Relaxed structures from a DFT study of Co(CH3C(O)CHC(CH2)O) adsorbed on Si-terminated CoSi2(111)

They can include metastable forms and reference structures, such as a clean host or a free molecule. Learned potentials proposed many of the starting structures, and made any amorphous part.

A slab (C5Co37H6O2Si72, net moment 0.7 μB), relaxed in rev-vdW-DF2 with the first 54 atoms held:
122
Lattice="11.3475 0 0 -5.6737 9.8272 0 0 0 30" pbc="T T F"
Si 0 2.184 6
Si 3.783 2.184 6
Si 7.565 2.184 6
Si -1.891 5.46 6
Si 1.891 5.46 6
Si 5.674 5.46 6
Si -3.782 8.735 6
Si 0 8.735 6
Si 3.783 8.735 6
Co 1.891 1.092 6.772
Co 5.674 1.092 6.772
Co 9.456 1.092 6.772
Co 0 4.368 6.772
Co 3.783 4.368 6.772
Co 7.565 4.368 6.772
Co -1.891 7.643 6.772
Co 1.891 7.643 6.772
Co 5.674 7.643 6.772
Si 0 0 7.544
Si 3.783 0 7.544
Si 7.565 0 7.544
Si -1.891 3.276 7.544
Si 1.891 3.276 7.544
Si 5.674 3.276 7.544
Si -3.783 6.552 7.544
Si 0 6.552 7.544
Si 3.783 6.552 7.544
Si 1.891 1.092 9.088
Si 5.674 1.092 9.088
Si 9.456 1.092 9.088
Si 0 4.368 9.088
Si 3.783 4.368 9.088
Si 7.565 4.368 9.088
Si -1.891 7.643 9.088
Si 1.891 7.643 9.088
Si 5.674 7.643 9.088
Co 0 0 9.861
Co 3.783 0 9.861
Co 7.565 0 9.861
Co -1.891 3.276 9.861
Co 1.891 3.276 9.861
Co 5.674 3.276 9.861
Co -3.783 6.552 9.861
Co 0 6.552 9.861
Co 3.783 6.552 9.861
Si 0 2.184 10.633
Si 3.783 2.184 10.633
Si 7.565 2.184 10.633
Si -1.891 5.46 10.633
Si 1.891 5.46 10.633
Si 5.674 5.46 10.633
Si -3.782 8.735 10.633
Si 0 8.735 10.633
Si 3.783 8.735 10.633
Si -1.862 3.259 12.188
Si 1.916 3.254 12.181
Si 5.695 3.266 12.192
Si -3.758 6.539 12.199
Si 0.021 6.538 12.178
Si 3.81 6.538 12.178
Si -5.646 9.813 12.187
Si -1.872 9.811 12.196
Si 1.922 9.804 12.193
Co 3.802 2.171 12.933
Co 7.581 2.171 12.924
Co -1.864 5.448 12.945
Co 1.909 5.443 12.921
Co 0.016 8.719 12.941
Co 0.028 2.17 12.954
Co 5.692 5.451 12.951
Co -3.763 8.723 12.963
Co 3.816 8.712 12.959
Si 1.908 1.082 13.726
Si 5.686 1.08 13.708
Si 9.475 1.079 13.683
Si 0.008 4.351 13.723
Si 3.805 4.351 13.716
Si 7.584 4.358 13.702
Si -1.877 7.632 13.725
Si 1.912 7.641 13.698
Si 5.701 7.632 13.738
Si 1.884 5.434 15.143
Si 3.792 2.183 15.247
Si 7.581 2.172 15.235
Si 0.028 2.206 15.283
Si -1.844 5.44 15.253
Si 5.675 5.421 15.258
Si -3.777 8.746 15.292
Si 0.033 8.718 15.256
Si 3.819 8.727 15.274
Co 1.907 1.11 16.037
Co 5.686 1.083 16.01
Co 9.476 1.095 15.962
Co 7.58 4.349 16.004
Co 3.777 4.351 16.031
Co -1.864 7.647 16.041
Co 1.924 7.625 15.989
Co 5.73 7.608 16.035
Co 0.043 4.382 16.059
Si 7.586 0.001 16.647
Si -3.692 6.502 16.622
Si 3.797 0.012 16.676
Si -1.875 3.268 16.667
Si 5.682 3.259 16.67
Si 3.76 6.502 16.711
Si 0.01 0.031 16.763
Si -0.035 6.581 16.804
Si 1.894 3.217 16.87
Co 1.875 5.473 17.446
O 4.807 7.136 17.991
C 5.513 9.296 18.652
C 4.522 8.213 18.769
H -4.825 8.911 18.883
O 2.245 6.156 19.194
H 10.961 0.33 19.296
C 3.413 8.244 19.585
C 2.431 7.228 19.844
H 3.333 9.13 20.217
H 0.539 7.86 20.573
C 1.481 7.461 20.99
H 1.243 6.506 21.475
H 1.865 8.178 21.726

A slab (C5Co37H6O2Si72), relaxed in rev-vdW-DF2 with the first 54 atoms held:
122
Lattice="11.3475 0 0 -5.6737 9.8272 0 0 0 30" pbc="T T F"
Si 0 2.184 6
Si 3.783 2.184 6
Si 7.565 2.184 6
Si -1.891 5.46 6
Si 1.891 5.46 6
Si 5.674 5.46 6
Si -3.782 8.735 6
Si 0 8.735 6
Si 3.783 8.735 6
Co 1.891 1.092 6.772
Co 5.674 1.092 6.772
Co 9.456 1.092 6.772
Co 0 4.368 6.772
Co 3.783 4.368 6.772
Co 7.565 4.368 6.772
Co -1.891 7.643 6.772
Co 1.891 7.643 6.772
Co 5.674 7.643 6.772
Si 0 0 7.544
Si 3.783 0 7.544
Si 7.565 0 7.544
Si -1.891 3.276 7.544
Si 1.891 3.276 7.544
Si 5.674 3.276 7.544
Si -3.783 6.552 7.544
Si 0 6.552 7.544
Si 3.783 6.552 7.544
Si 1.891 1.092 9.088
Si 5.674 1.092 9.088
Si 9.456 1.092 9.088
Si 0 4.368 9.088
Si 3.783 4.368 9.088
Si 7.565 4.368 9.088
Si -1.891 7.643 9.088
Si 1.891 7.643 9.088
Si 5.674 7.643 9.088
Co 0 0 9.861
Co 3.783 0 9.861
Co 7.565 0 9.861
Co -1.891 3.276 9.861
Co 1.891 3.276 9.861
Co 5.674 3.276 9.861
Co -3.783 6.552 9.861
Co 0 6.552 9.861
Co 3.783 6.552 9.861
Si 0 2.184 10.633
Si 3.783 2.184 10.633
Si 7.565 2.184 10.633
Si -1.891 5.46 10.633
Si 1.891 5.46 10.633
Si 5.674 5.46 10.633
Si -3.782 8.735 10.633
Si 0 8.735 10.633
Si 3.783 8.735 10.633
Si 0.049 0.007 12.203
Si -1.857 3.257 12.194
Si 1.915 3.259 12.174
Si 5.705 3.265 12.192
Si -3.759 6.548 12.195
Si 0.015 6.534 12.172
Si 3.806 6.542 12.182
Si -1.864 9.809 12.193
Si 1.926 9.808 12.182
Co 3.794 2.174 12.924
Co 7.596 2.165 12.945
Co -1.88 5.445 12.93
Co 1.898 5.436 12.916
Co 5.693 5.461 12.945
Co 0.02 8.713 12.95
Co 3.833 8.733 12.944
Co 0.038 2.198 12.973
Co -3.744 8.726 12.973
Si 1.911 1.089 13.729
Si 5.687 1.084 13.66
Si 9.486 1.088 13.705
Si -0.001 4.377 13.746
Si 3.807 4.353 13.703
Si 7.575 4.358 13.707
Si -1.855 7.622 13.735
Si 5.704 7.641 13.735
Si 1.924 7.651 13.666
Si 1.933 5.461 15.133
Si 3.786 2.193 15.233
Si -1.9 5.419 15.224
Si 7.588 2.159 15.281
Si 0.037 2.261 15.296
Si 5.679 5.448 15.264
Si -3.707 8.7 15.291
Si 0.074 8.721 15.287
Si 3.818 8.736 15.28
Co 5.663 1.094 15.922
Co 1.965 7.608 15.929
Co 1.913 1.093 16.044
Co 9.509 1.101 15.998
Co 3.78 4.354 16.01
Co 7.569 4.358 16.013
Co 0.002 4.489 16.092
Co -1.773 7.539 16.069
Co 5.722 7.637 16.059
Si 5.673 3.262 16.636
Si -1.879 3.273 16.67
Si -3.743 6.545 16.69
Si -5.649 9.825 16.667
Si -1.863 9.785 16.651
Si 1.908 9.818 16.734
Si 1.901 3.223 16.83
Si 3.838 6.558 16.753
Si 0.148 6.923 17.221
Co 1.905 5.441 17.413
O 0.329 7.78 18.732
C 1.611 9.793 18.705
H 6.364 0.551 18.837
C 1.452 8.397 19.135
H 8.138 0.465 19.184
O 2.047 5.473 19.311
C 2.398 7.751 19.908
C 2.483 6.348 20.123
H 3.122 8.377 20.433
H 4.179 5.391 20.996
C 3.217 5.817 21.324
H 2.638 4.995 21.769
H 3.403 6.591 22.077
